Relaxed point defects in AgAlSi2O6 (C2/c)

Each is one defect in a periodic cell, named by the atoms that it adds and removes. Nearby atoms may have rearranged, and its site needn't be the most stable one. Unless it was free, the lattice is the bulk crystal's, which may come from another functional.

One O vacancy (Ag12Al12O71Si24), relaxed in HSE06:
119
Lattice="-1.5678 8.6988 5.0523 6.4134 0 10.113 11.1168 0 -5.0438" pbc="T T T"
O 9.491 0.61 -3.122
O 7.017 0.048 -2.488
O 11.315 2.086 -1.367
Si 7.983 3.545 -1.42
Ag 5.133 1.752 -1.258
Al 9.946 0.827 -1.248
Ag 9.956 6.096 -1.248
O 8.557 2.084 -1.117
O 12.887 0.024 -0.052
O 3.327 0.048 -0.039
O 6.229 0.019 0.034
O 8.128 4.401 -0.016
O 11.001 4.27 0.066
O 0.831 0.489 0.606
O 10.416 0.582 0.622
O 5.679 5.017 0.596
Si 11.985 0.774 1.082
Si 7.242 5.174 1.107
Si 2.382 0.683 1.158
O 5.788 2.314 1.166
O 10.473 6.533 1.152
Ag 9.181 2.575 1.282
Al 4.574 3.697 1.26
Al 9.16 7.843 1.272
O 12.57 2.233 1.382
O 7.765 6.642 1.403
Si 6.355 0.836 1.456
Si 11.117 5.112 1.471
O 7.913 0.618 1.937
O 12.678 4.936 1.946
O 3.162 4.975 1.926
O 5.425 0.075 2.55
O 7.325 4.33 2.513
O 14.972 0.09 2.551
O 10.208 4.339 2.59
O 0.673 4.408 2.588
Ag 3.1 2.207 2.77
O 4.876 3.808 3.158
O 9.611 8.072 3.16
Si 1.619 7.899 3.612
O 9.764 2.057 3.714
Si 6.427 3.566 3.655
O 4.974 6.473 3.698
Si 11.164 7.8 3.652
Al 8.361 0.836 3.811
Ag 13.141 1.746 3.793
Al 3.61 5.234 3.825
Al 13.143 5.177 3.817
Ag 8.398 6.095 3.827
O 7.003 2.108 3.928
O 2.198 6.432 3.901
Si 0.792 3.539 3.982
Si 10.349 3.515 4.005
O 11.686 6.329 4.021
Si 5.572 7.928 3.983
O 2.373 3.717 4.435
O 11.911 3.703 4.475
O 7.131 8.099 4.463
O 11.305 0.033 5.024
O 4.619 0.019 5.062
O 9.429 4.277 5.124
O 6.552 4.412 5.055
O 8.824 0.594 5.678
O 13.616 4.931 5.687
O 4.059 4.968 5.674
Si 10.387 0.794 6.145
O 4.242 2.319 6.219
O 13.761 2.268 6.234
Si 15.175 5.139 6.164
Si 5.616 5.165 6.167
O 8.961 6.58 6.235
Al 2.837 3.477 6.317
Al 12.375 3.494 6.336
Ag 2.832 6.944 6.323
Ag 12.435 6.962 6.304
Al 7.59 7.852 6.336
Ag 7.577 2.592 6.362
Si 4.776 0.843 6.457
Si 14.35 0.81 6.507
O 10.983 2.246 6.46
Si 9.565 5.129 6.524
O 6.19 6.63 6.451
O 6.332 0.605 6.966
O 11.128 4.94 6.995
O 0.984 8.312 7.477
O 10.533 8.629 7.546
O 5.756 4.328 7.575
O 15.313 4.3 7.573
O 8.677 4.361 7.667
O 3.278 3.753 8.206
O 12.831 3.76 8.226
O 8.047 8.08 8.201
Si 4.836 3.541 8.681
O 3.371 6.472 8.747
O 12.974 6.472 8.702
Si 9.61 7.884 8.67
O 8.186 2.07 8.791
Al 11.626 5.24 8.812
Al 6.792 0.813 8.853
Ag 6.782 6.103 8.876
O 5.432 2.088 8.982
O 10.207 6.427 8.981
Si 3.956 7.943 9.016
Si 13.546 7.937 8.999
Si 8.778 3.524 9.074
O 5.529 8.111 9.499
O 15.097 8.09 9.482
O 10.325 3.7 9.612
O 4.977 4.38 10.091
O 12.639 8.675 10.145
O 7.868 4.282 10.198
O 7.402 6.613 11.253
Ag 6.111 2.57 11.364
Ag 10.795 6.994 11.39
Al 5.995 7.863 11.37
O 4.632 6.603 11.499
Si 7.999 5.168 11.576
O 8.957 8.642 12.601
O 6.476 8.096 13.238
